Relaxed structures from a DFT study of interstitial O in a stack of orthorhombic Hf0.5Zr0.5O2 between W(001) electrodes with 6.0 more O per nm²

They can include metastable forms and reference structures, such as a clean host or a free molecule. Learned potentials proposed many of the starting structures, and made any amorphous part.

A periodic cell (Hf30O137W78Zr30), relaxed in r2SCAN:
275
Lattice="11.3919 0 0 0.3881 11.6729 0 0.3466 0.543 26.3883" pbc="T T T"
W 7.337 2.352 0.019
W 0.484 3.088 0.009
W 11.197 7.633 -0.002
O 7.547 8.308 0.006
W 10.035 0.666 0.121
W 3.025 1.457 0.076
W 2.214 5.897 0.091
W 3.979 8.749 0.118
O 7.839 5.863 0.279
W 8.871 7.326 1.528
W 7.711 0.144 1.629
W 0.779 0.93 1.605
W 5.148 1.956 1.588
W 9.54 2.752 1.611
W 2.575 3.715 1.598
W 6.962 4.515 1.58
W 11.388 5.446 1.607
W 4.397 6.409 1.601
W 1.857 8.184 1.588
W 6.291 9.173 1.551
W 10.708 9.958 1.557
W 3.731 10.924 1.599
W 9.934 0.553 3.224
W 2.981 1.468 3.211
W 7.36 2.363 3.217
W 0.377 3.223 3.194
W 4.791 4.144 3.171
W 9.197 5.051 3.163
W 2.194 5.93 3.211
W 6.629 6.862 3.15
W 11.023 7.733 3.155
W 4.083 8.67 3.18
W 8.502 9.55 3.151
W 1.522 10.433 3.197
W 5.93 11.356 3.175
W 4.423 6.382 4.645
W 0.768 1.015 4.733
W 9.572 2.804 4.744
W 2.588 3.691 4.697
W 7.001 4.586 4.701
W 11.391 5.495 4.722
W 8.833 7.296 4.668
W 1.866 8.185 4.684
W 6.291 9.087 4.678
W 10.709 10.006 4.694
W 3.735 10.886 4.692
W 7.738 0.116 4.776
W 5.186 1.904 4.758
W 9.913 0.638 6.343
W 3.013 1.405 6.344
W 0.407 3.293 6.346
W 4.787 4.151 6.32
W 9.183 5.035 6.281
W 2.207 5.943 6.305
W 6.602 6.816 6.254
W 11.036 7.76 6.269
W 4.058 8.625 6.308
W 8.551 9.568 6.306
W 1.565 10.44 6.302
W 5.937 11.267 6.329
W 7.357 2.338 6.371
W 4.398 6.422 7.646
W 2.626 3.671 7.702
W 0.729 0.995 7.79
W 8.714 7.23 7.787
W 1.709 8.054 7.795
W 6.372 9.057 7.778
W 10.769 10.102 7.753
W 3.753 10.778 7.754
W 5.338 1.854 7.923
W 9.655 2.989 7.942
W 7.073 4.643 7.888
W 11.255 5.74 7.928
W 8.115 11.525 8.121
O 6.147 0.714 9.314
O 8.373 3.881 9.348
O 9.827 6.415 9.284
O 11.806 11.475 9.35
O 1.693 1.83 9.478
O 2.743 4.306 9.512
O 7.724 7.839 9.508
O 10.588 9.092 9.457
O 5.484 9.284 9.526
O 8.837 1.039 9.56
O 4.239 6.71 9.554
O 3.332 10.638 9.701
O 6.314 5.201 9.76
O 1.765 8.192 9.812
O 4.845 2.842 9.867
O 10.653 2.992 9.871
O 0.579 5.554 9.923
O 8.226 10.492 9.992
Zr 3.673 8.521 10.44
Zr 8.104 5.906 10.453
Zr 11.316 7.426 10.542
Zr 10.17 10.842 10.53
Zr 1.06 3.685 10.59
Zr 4.423 4.883 10.581
Zr 1.713 0.224 10.719
Zr 8.9 2.491 10.904
Zr 7.01 9.169 10.944
Zr 5.25 1.303 11.072
O 7.097 1.891 11.871
O 8.238 4.348 11.935
O 9.783 6.498 11.875
O 3.673 6.688 11.908
O 10.604 9.058 11.925
O 6.218 11.138 11.912
O 0.62 11.201 11.929
O 1.235 1.95 12.008
O 2.874 4.123 11.965
O 5.176 8.786 11.97
O 3.413 0.532 12.064
O 7.294 7.277 12.112
O 2.794 9.639 12.225
O 9.256 0.362 12.283
O 5.588 5.05 12.423
O 1.065 7.381 12.443
O 0.467 4.667 12.485
O 10.038 2.732 12.636
O 8.133 9.708 12.643
O 4.886 2.483 12.758
Hf 2.144 5.786 13.135
Hf 5.364 6.995 13.142
Hf 0.935 9.358 13.139
Hf 4.56 10.422 13.136
Hf 6.635 3.516 13.248
Hf 9.963 4.74 13.196
Hf 9.166 8.05 13.193
Hf 7.844 11.693 13.199
Hf 11.088 1.101 13.264
Hf 2.913 2.433 13.254
O 7.286 1.749 14.427
O 3.674 6.565 14.449
O 5.194 8.754 14.432
O 0.689 11.049 14.439
O 6.068 11.262 14.433
O 1.22 1.886 14.519
O 2.784 4.072 14.513
O 8.162 4.271 14.474
O 9.691 6.397 14.455
O 10.59 8.882 14.461
O 6.119 6.136 14.918
O 1.654 8.471 14.937
O 3.407 10.502 14.855
O 9.976 1.134 15.032
O 3.657 1.447 14.981
O 10.592 3.84 15.048
O 1.038 5.821 14.974
O 7.923 8.128 14.951
O 8.526 10.85 15.005
O 5.573 3.517 15.094
Zr 5.566 1.456 15.719
Zr 8.892 2.705 15.736
Zr 11.354 7.341 15.744
Zr 3.52 8.45 15.727
Zr 6.844 9.685 15.712
Zr 2.001 0.332 15.781
Zr 1.076 3.811 15.79
Zr 4.415 5.037 15.771
Zr 7.978 6.126 15.754
Zr 10.415 10.779 15.767
O 7.385 1.92 17.008
O 8.266 4.445 17.018
O 9.799 6.623 16.993
O 3.793 6.805 17.039
O 5.341 8.951 17.028
O 10.721 9.108 16.999
O 0.832 11.304 16.993
O 6.219 11.451 17.008
O 1.376 2.129 17.07
O 2.913 4.301 17.083
O 2.897 9.504 17.44
O 3.169 0.399 17.532
O 4.94 2.434 17.51
O 10.076 2.741 17.528
O 0.468 4.806 17.546
O 5.616 5.103 17.518
O 7.364 7.12 17.547
O 1.138 7.405 17.515
O 8.044 9.744 17.485
O 9.824 11.757 17.582
Hf 6.66 3.501 18.235
Hf 1.016 9.444 18.225
Hf 11.154 1.189 18.28
Hf 3.063 2.429 18.31
Hf 9.958 4.749 18.269
Hf 2.188 5.843 18.331
Hf 5.466 7.093 18.325
Hf 9.082 8.174 18.261
Hf 4.639 10.498 18.287
Hf 7.909 11.731 18.274
O 8.179 4.246 19.542
O 9.693 6.436 19.504
O 10.622 8.941 19.502
O 0.757 11.096 19.5
O 7.296 1.748 19.555
O 1.262 1.897 19.63
O 3.707 6.518 19.615
O 5.196 8.737 19.629
O 6.156 11.192 19.561
O 2.747 4.04 19.652
O 5.487 3.512 19.932
O 1.708 8.478 19.933
O 10.009 1.2 20.023
O 3.743 1.431 20
O 10.638 3.842 20.038
O 3.454 10.498 20.006
O 1.04 5.827 20.071
O 6.14 6.151 20.058
O 7.961 8.207 20.054
O 8.559 10.814 20.072
Zr 11.391 7.413 20.732
Zr 10.45 10.852 20.749
Zr 5.621 1.447 20.773
Zr 8.928 2.725 20.843
Zr 8.009 6.15 20.79
Zr 2.44 12.026 20.817
Zr 1.069 3.796 20.948
Zr 4.451 4.95 20.877
Zr 3.491 8.521 20.901
Zr 6.905 9.7 20.97
O 9.879 6.66 22.019
O 0.858 11.269 22.028
O 8.274 4.52 22.107
O 10.739 9.175 22.062
O 6.342 11.54 22.116
O 7.456 2.018 22.227
O 3.802 6.859 22.25
O 1.437 2.109 22.295
O 5.026 2.623 22.328
O 2.927 4.341 22.293
O 5.34 9.073 22.281
O 1.278 7.623 22.393
O 3.34 0.503 22.485
O 10.256 2.879 22.473
O 5.749 5.152 22.479
O 7.425 7.303 22.543
O 2.893 9.656 22.527
O 9.851 11.978 22.463
O 0.493 4.997 22.595
O 8.188 9.83 22.751
Hf 11.16 1.196 23.238
Hf 9.938 4.837 23.307
Hf 2.122 6.054 23.33
Hf 5.588 7.061 23.284
Hf 9.302 8.167 23.292
Hf 0.993 9.579 23.328
Hf 3.34 2.44 23.398
Hf 7.976 11.883 23.418
Hf 6.643 3.548 23.461
Hf 4.612 10.686 23.483
O 9.422 6.46 24.487
O 1.042 11.294 24.536
O 4.891 3.602 24.612
O 10.748 8.881 24.589
O 6.403 10.937 24.598
O 8.333 3.862 24.67
O 6.926 1.689 24.828
O 4.083 1.041 24.856
O 3.495 5.825 24.858
O 6.156 5.934 24.928
O 5.385 8.347 24.933
O 11.032 2.134 24.992
O 2.162 2.954 24.999
O 11.101 4.673 25.049
O 1.372 7.226 24.979
O 3.316 10.082 25.001
O 9.523 11.626 24.969
W 6.499 7.334 26.237
W 5.025 4.638 26.276
W 9.864 5.453 26.316
W 6.234 11.977 26.291
W 9.016 10.501 26.366
W 1.829 10.9 26.367

A periodic cell (Hf30O137W78Zr30), relaxed in r2SCAN:
275
Lattice="11.3919 0 0 0.3881 11.6729 0 0.3466 0.543 26.3883" pbc="T T T"
W 0.514 3.169 0.044
W 9.39 4.991 0.041
W 11.245 7.623 -0.001
W 6.119 11.442 0.013
W 2.331 5.951 0.09
W 4.216 8.632 0.092
W 8.758 9.586 0.079
W 10.06 0.502 0.175
O 5.829 5.568 0.306
W 7.869 0.093 1.65
W 0.881 0.935 1.571
W 5.275 1.902 1.615
W 9.671 2.721 1.641
W 2.694 3.724 1.571
W 7.174 4.605 1.589
W 11.518 5.424 1.631
W 4.54 6.404 1.629
W 9.066 7.258 1.614
W 2.016 8.178 1.561
W 6.468 9.137 1.611
W 10.895 9.929 1.569
W 3.911 10.901 1.557
W 10.077 0.532 3.243
W 3.094 1.439 3.182
W 7.497 2.345 3.205
W 0.499 3.208 3.202
W 4.91 4.115 3.177
W 9.331 5.013 3.193
W 2.338 5.921 3.188
W 6.805 6.851 3.183
W 11.2 7.716 3.194
W 4.216 8.647 3.183
W 8.661 9.536 3.205
W 1.666 10.425 3.179
W 6.068 11.351 3.22
W 4.56 6.364 4.647
W 0.894 0.995 4.733
W 2.71 3.669 4.687
W 7.118 4.563 4.711
W 11.521 5.473 4.743
W 8.976 7.281 4.716
W 2.006 8.173 4.68
W 6.42 9.086 4.714
W 10.85 9.992 4.718
W 3.868 10.88 4.696
W 7.865 0.101 4.793
W 5.305 1.883 4.757
W 9.692 2.78 4.764
W 3.125 1.382 6.346
W 4.901 4.142 6.307
W 9.3 5.016 6.302
W 2.327 5.92 6.3
W 6.723 6.796 6.26
W 11.172 7.737 6.303
W 4.181 8.597 6.303
W 8.678 9.56 6.336
W 1.693 10.418 6.309
W 10.032 0.621 6.358
W 7.47 2.334 6.372
W 0.518 3.269 6.368
W 6.058 11.26 6.351
W 2.741 3.665 7.696
W 4.498 6.409 7.654
W 0.843 0.981 7.805
W 8.819 7.225 7.798
W 1.847 8.06 7.792
W 6.472 9.013 7.799
W 10.887 10.107 7.776
W 3.875 10.732 7.783
W 5.42 1.868 7.917
W 7.164 4.63 7.878
W 11.346 5.709 7.941
W 9.74 2.959 7.972
W 8.202 11.548 8.125
O 6.209 0.739 9.314
O 9.875 6.397 9.313
O 11.857 11.425 9.349
O 8.414 3.882 9.357
O 7.728 7.872 9.45
O 1.727 1.788 9.503
O 2.773 4.268 9.508
O 4.229 6.709 9.547
O 10.595 9.084 9.47
O 5.488 9.287 9.501
O 8.899 1.058 9.551
O 6.331 5.226 9.713
O 3.373 10.669 9.703
O 4.894 2.86 9.831
O 1.775 8.218 9.8
O 10.681 2.991 9.882
O 0.656 5.583 9.921
O 8.253 10.502 9.965
Zr 3.677 8.53 10.448
Zr 8.112 5.926 10.452
Zr 10.193 10.848 10.537
Zr 1.081 3.687 10.592
Zr 4.44 4.894 10.586
Zr 11.328 7.443 10.562
Zr 2.117 11.871 10.768
Zr 8.896 2.502 10.923
Zr 7.009 9.202 10.937
Zr 5.249 1.322 11.061
O 7.087 1.921 11.867
O 8.235 4.375 11.93
O 9.778 6.527 11.886
O 3.666 6.719 11.895
O 10.604 9.078 11.933
O 0.592 11.227 11.944
O 6.223 11.16 11.893
O 1.232 1.96 12.01
O 2.864 4.157 11.958
O 5.172 8.822 11.962
O 3.419 0.548 12.068
O 7.282 7.308 12.062
O 2.762 9.683 12.189
O 9.228 0.394 12.259
O 5.594 5.083 12.39
O 1.063 7.407 12.426
O 0.443 4.681 12.465
O 10.028 2.757 12.63
O 8.137 9.733 12.614
O 4.858 2.526 12.705
Hf 2.116 5.804 13.131
Hf 5.341 7.023 13.14
Hf 4.543 10.448 13.142
Hf 6.609 3.537 13.249
Hf 9.946 4.76 13.21
Hf 9.142 8.07 13.199
Hf 0.915 9.38 13.158
Hf 7.829 11.711 13.209
Hf 11.056 1.123 13.279
Hf 2.89 2.453 13.258
O 7.236 1.764 14.427
O 3.64 6.576 14.424
O 5.142 8.769 14.419
O 0.638 11.065 14.448
O 6.037 11.267 14.423
O 1.18 1.904 14.514
O 2.726 4.09 14.505
O 8.123 4.282 14.48
O 9.643 6.414 14.473
O 10.551 8.892 14.471
O 3.342 10.521 14.815
O 3.62 1.45 14.948
O 0.974 5.849 14.948
O 6.076 6.144 14.898
O 7.859 8.146 14.901
O 1.601 8.474 14.928
O 9.916 1.157 15.014
O 5.508 3.537 15.045
O 10.541 3.85 15.04
O 8.486 10.852 14.997
Zr 5.514 1.482 15.72
Zr 3.463 8.473 15.714
Zr 6.807 9.693 15.722
Zr 1.941 0.344 15.78
Zr 8.839 2.722 15.762
Zr 1.014 3.84 15.791
Zr 4.356 5.047 15.763
Zr 7.922 6.148 15.759
Zr 11.291 7.356 15.773
Zr 10.368 10.793 15.79
O 7.306 1.971 17.017
O 8.192 4.484 17.04
O 9.723 6.665 17.037
O 3.718 6.827 17.003
O 5.261 8.994 16.998
O 10.667 9.136 17.027
O 0.767 11.341 16.996
O 6.165 11.479 17.004
O 1.304 2.157 17.054
O 2.826 4.343 17.069
O 2.814 9.534 17.403
O 3.112 0.425 17.495
O 4.851 2.486 17.453
O 10.001 2.771 17.531
O 11.758 4.849 17.523
O 5.541 5.116 17.484
O 7.274 7.18 17.485
O 1.076 7.427 17.514
O 7.978 9.754 17.488
O 9.733 11.805 17.543
Hf 11.069 1.206 18.277
Hf 2.988 2.466 18.284
Hf 6.572 3.522 18.268
Hf 9.861 4.795 18.306
Hf 2.086 5.86 18.334
Hf 5.385 7.131 18.269
Hf 8.978 8.178 18.328
Hf 0.963 9.444 18.263
Hf 4.567 10.524 18.272
Hf 7.832 11.765 18.285
O 10.536 8.911 19.541
O 0.63 11.097 19.492
O 7.161 1.746 19.571
O 1.183 1.895 19.604
O 2.634 4.066 19.63
O 8.086 4.216 19.587
O 9.556 6.424 19.593
O 3.613 6.563 19.578
O 5.104 8.751 19.587
O 6.056 11.212 19.573
O 3.674 1.447 19.918
O 5.345 3.489 19.925
O 6.078 6.147 19.908
O 3.339 10.492 19.937
O 9.909 1.19 20.014
O 10.581 3.835 19.999
O 1.621 8.482 19.969
O 8.499 10.806 20.007
O 0.93 5.843 20.078
O 7.836 8.178 20.1
Zr 5.486 1.451 20.832
Zr 8.871 2.715 20.835
Zr 4.36 5.014 20.792
Zr 11.267 7.402 20.802
Zr 10.347 10.829 20.765
Zr 2.374 12.032 20.762
Zr 7.797 6.149 20.938
Zr 3.451 8.536 20.918
Zr 0.958 3.82 20.958
Zr 6.797 9.721 20.96
O 0.805 11.283 21.999
O 10.671 9.183 22.098
O 6.307 11.549 22.143
O 7.472 1.972 22.211
O 1.423 2.098 22.24
O 8.295 4.471 22.181
O 5.884 5.133 22.155
O 9.824 6.657 22.171
O 3.835 6.834 22.216
O 5.244 9.153 22.231
O 3.429 0.563 22.261
O 2.921 4.364 22.278
O 10.332 2.913 22.395
O 1.296 7.637 22.401
O 5.027 2.637 22.486
O 2.836 9.741 22.5
O 9.834 11.987 22.503
O 0.489 5.018 22.634
O 8.159 9.863 22.579
O 7.326 7.266 22.68
Hf 11.132 1.209 23.188
Hf 3.198 2.424 23.348
Hf 2.144 6.083 23.325
Hf 0.949 9.588 23.27
Hf 6.705 3.605 23.359
Hf 9.962 4.826 23.395
Hf 9.153 8.231 23.405
Hf 4.553 10.749 23.415
Hf 7.948 11.832 23.427
Hf 5.486 6.795 23.512
O 6.141 5.18 24.542
O 1.129 11.219 24.546
O 10.879 8.765 24.599
O 3.435 0.875 24.717
O 8.439 3.719 24.653
O 3.682 6.097 24.737
O 9.27 6.365 24.666
O 6.213 11.057 24.664
O 6.939 1.666 24.888
O 10.617 1.897 24.927
O 1.945 3.031 24.932
O 4.491 3.237 24.944
O 1.402 7.109 25.026
O 5.663 8.162 25.019
O 3.459 9.873 25.009
O 9.239 11.251 24.954
O 11.049 4.613 25.129
O 8.174 8.832 25.098
W 5.253 4.382 26.235
W 7.771 2.945 26.325
W 2.063 10.901 26.323
W 3.42 1.975 26.365
W 7.24 7.769 26.38

A periodic cell (Hf30O137W78Zr30), relaxed in r2SCAN:
275
Lattice="11.3919 0 0 0.3881 11.6729 0 0.3466 0.543 26.3883" pbc="T T T"
W 2.981 1.292 0.01
W 6.044 11.418 0.001
W 0.543 3.068 0.067
O 5.687 5.542 0.092
W 2.325 5.997 0.058
W 4.032 8.674 0.113
W 8.698 9.57 0.097
W 9.971 0.462 0.151
O 8.042 6 0.318
W 2.658 3.706 1.548
W 7.794 0.077 1.642
W 0.807 0.9 1.59
W 5.215 1.908 1.568
W 9.611 2.698 1.612
W 7.067 4.544 1.586
W 11.497 5.397 1.637
W 4.506 6.379 1.601
W 1.929 8.151 1.573
W 6.387 9.13 1.602
W 10.819 9.9 1.587
W 3.842 10.885 1.587
W 9.002 7.276 1.654
W 10.007 0.507 3.246
W 3.034 1.433 3.199
W 7.438 2.337 3.199
W 0.442 3.185 3.213
W 4.878 4.109 3.17
W 9.272 4.982 3.187
W 2.307 5.913 3.187
W 6.718 6.834 3.183
W 11.138 7.694 3.201
W 4.153 8.628 3.189
W 8.592 9.514 3.209
W 1.594 10.398 3.207
W 6.008 11.338 3.229
W 0.836 0.977 4.736
W 5.25 1.871 4.746
W 2.656 3.655 4.678
W 7.069 4.549 4.711
W 11.475 5.45 4.742
W 4.506 6.347 4.65
W 8.919 7.259 4.718
W 1.952 8.154 4.689
W 6.363 9.066 4.711
W 10.79 9.972 4.724
W 3.811 10.858 4.704
W 9.642 2.763 4.756
W 8.199 11.761 4.793
W 4.853 4.124 6.31
W 9.252 4.994 6.296
W 2.277 5.909 6.3
W 6.67 6.78 6.264
W 11.122 7.721 6.304
W 4.13 8.588 6.314
W 8.626 9.544 6.338
W 1.641 10.404 6.318
W 9.98 0.604 6.36
W 3.076 1.376 6.351
W 7.418 2.315 6.372
W 0.47 3.258 6.367
W 6.008 11.247 6.358
W 2.697 3.656 7.691
W 4.454 6.389 7.651
W 0.801 0.971 7.799
W 8.777 7.205 7.796
W 1.803 8.047 7.795
W 6.442 9.008 7.798
W 10.84 10.088 7.776
W 3.832 10.737 7.777
W 5.379 1.842 7.913
W 7.129 4.622 7.885
W 11.306 5.694 7.935
W 9.703 2.942 7.964
W 8.169 11.519 8.133
O 6.181 0.716 9.318
O 9.855 6.384 9.304
O 8.395 3.867 9.359
O 11.841 11.426 9.354
O 1.711 1.79 9.496
O 2.765 4.263 9.511
O 7.728 7.849 9.476
O 10.588 9.072 9.474
O 5.487 9.265 9.521
O 8.875 1.043 9.557
O 4.23 6.693 9.553
O 6.326 5.204 9.738
O 3.364 10.646 9.711
O 1.773 8.199 9.81
O 4.88 2.849 9.851
O 10.672 2.98 9.884
O 0.629 5.562 9.924
O 8.245 10.493 9.993
Zr 3.679 8.513 10.447
Zr 8.108 5.908 10.453
Zr 10.189 10.837 10.537
Zr 1.076 3.676 10.588
Zr 4.435 4.877 10.581
Zr 11.324 7.425 10.553
Zr 2.114 11.871 10.748
Zr 8.9 2.49 10.916
Zr 7.009 9.181 10.941
Zr 5.252 1.309 11.063
O 7.093 1.901 11.87
O 8.235 4.357 11.935
O 9.781 6.511 11.882
O 3.67 6.707 11.909
O 10.602 9.065 11.934
O 6.219 11.144 11.898
O 0.605 11.211 11.94
O 1.236 1.952 12.01
O 2.872 4.14 11.965
O 5.174 8.802 11.974
O 3.417 0.542 12.073
O 7.289 7.291 12.093
O 2.777 9.665 12.209
O 9.244 0.377 12.274
O 5.592 5.07 12.412
O 1.064 7.394 12.437
O 0.459 4.671 12.479
O 10.031 2.746 12.641
O 8.127 9.719 12.641
O 4.876 2.504 12.737
Hf 2.133 5.795 13.133
Hf 5.353 7.01 13.144
Hf 0.925 9.369 13.148
Hf 4.55 10.438 13.136
Hf 6.624 3.528 13.245
Hf 9.956 4.754 13.201
Hf 9.153 8.061 13.197
Hf 7.833 11.704 13.198
Hf 11.074 1.115 13.268
Hf 2.903 2.448 13.256
O 7.261 1.763 14.425
O 3.656 6.574 14.446
O 5.171 8.767 14.431
O 0.665 11.062 14.443
O 6.048 11.277 14.422
O 1.199 1.903 14.512
O 2.762 4.088 14.516
O 8.14 4.287 14.474
O 9.667 6.41 14.461
O 10.57 8.893 14.467
O 3.38 10.52 14.84
O 6.093 6.149 14.923
O 7.892 8.141 14.942
O 1.631 8.479 14.932
O 9.949 1.152 15.023
O 3.635 1.461 14.97
O 10.563 3.854 15.049
O 1.006 5.84 14.958
O 8.5 10.861 15.002
O 5.545 3.54 15.08
Zr 5.536 1.482 15.715
Zr 8.862 2.72 15.739
Zr 3.496 8.464 15.726
Zr 6.814 9.697 15.708
Zr 1.969 0.346 15.776
Zr 1.045 3.834 15.786
Zr 4.39 5.054 15.78
Zr 7.95 6.144 15.757
Zr 11.328 7.354 15.752
Zr 10.387 10.795 15.766
O 7.341 1.949 17.004
O 1.331 2.152 17.05
O 8.222 4.467 17.019
O 9.759 6.652 17.004
O 3.771 6.828 17.035
O 5.305 8.969 17.023
O 10.682 9.13 17.011
O 0.794 11.329 16.991
O 6.179 11.472 16.992
O 2.871 4.332 17.086
O 2.85 9.534 17.415
O 3.134 0.432 17.509
O 4.897 2.474 17.498
O 10.027 2.769 17.528
O 0.422 4.835 17.534
O 5.577 5.121 17.54
O 1.112 7.429 17.502
O 7.998 9.757 17.479
O 7.322 7.129 17.554
O 9.772 11.789 17.55
Hf 6.621 3.518 18.25
Hf 0.975 9.463 18.225
Hf 11.097 1.209 18.268
Hf 3.012 2.47 18.294
Hf 9.909 4.788 18.267
Hf 2.149 5.869 18.337
Hf 5.427 7.1 18.35
Hf 9.029 8.191 18.278
Hf 4.596 10.525 18.259
Hf 7.863 11.76 18.255
O 7.23 1.766 19.548
O 9.639 6.458 19.527
O 10.567 8.945 19.525
O 0.672 11.109 19.492
O 1.207 1.926 19.589
O 8.132 4.274 19.551
O 3.681 6.509 19.587
O 5.133 8.766 19.613
O 6.096 11.226 19.55
O 2.708 4.065 19.677
O 3.703 1.467 19.947
O 1.654 8.491 19.921
O 3.379 10.526 19.941
O 9.947 1.215 20.014
O 5.462 3.541 19.971
O 10.593 3.87 20.007
O 8.514 10.833 20.01
O 0.985 5.866 20.063
O 6.083 6.171 20.147
O 7.882 8.209 20.059
Zr 5.549 1.459 20.778
Zr 8.883 2.749 20.82
Zr 11.32 7.432 20.768
Zr 10.371 10.857 20.759
Zr 2.377 12.059 20.752
Zr 0.993 3.853 20.95
Zr 4.419 4.971 20.923
Zr 7.967 6.192 20.861
Zr 3.437 8.568 20.866
Zr 6.847 9.735 20.942
O 9.807 6.688 22.046
O 0.818 11.317 22.004
O 8.223 4.5 22.132
O 3.782 6.877 22.118
O 10.706 9.212 22.088
O 6.265 11.547 22.129
O 7.423 2.004 22.202
O 1.405 2.149 22.235
O 3.323 0.551 22.331
O 4.964 2.657 22.349
O 2.891 4.386 22.326
O 5.297 9.057 22.293
O 10.288 2.927 22.399
O 1.296 7.681 22.386
O 2.88 9.731 22.489
O 8.174 9.868 22.548
O 9.831 12.01 22.487
O 0.465 5.076 22.585
O 5.682 5.181 22.714
O 7.372 7.263 22.671
Hf 11.116 1.237 23.21
Hf 3.207 2.429 23.333
Hf 9.931 4.861 23.309
Hf 2.155 6.132 23.309
Hf 5.425 7.158 23.317
Hf 0.985 9.642 23.271
Hf 6.638 3.483 23.425
Hf 9.227 8.226 23.393
Hf 7.951 11.811 23.433
Hf 4.563 10.803 23.465
O 9.578 6.424 24.519
O 10.938 8.815 24.586
O 6.299 11.015 24.64
O 1.084 11.313 24.552
O 3.811 0.96 24.686
O 4.638 3.513 24.716
O 8.209 3.977 24.688
O 3.765 6.283 24.655
O 6.937 1.718 24.81
O 10.357 1.869 24.889
O 9.213 11.209 24.943
O 1.958 2.814 24.962
O 1.379 7.071 25.001
O 5.563 8.342 24.974
O 3.369 9.998 25
O 11.09 4.495 25.052
O 8.166 8.794 25.054
W 6.995 7.873 26.232
W 5.012 4.395 26.305
W 9.986 5.439 26.333
W 7.719 2.913 26.382
W 11.527 8.095 26.376
W 1.929 10.944 26.372
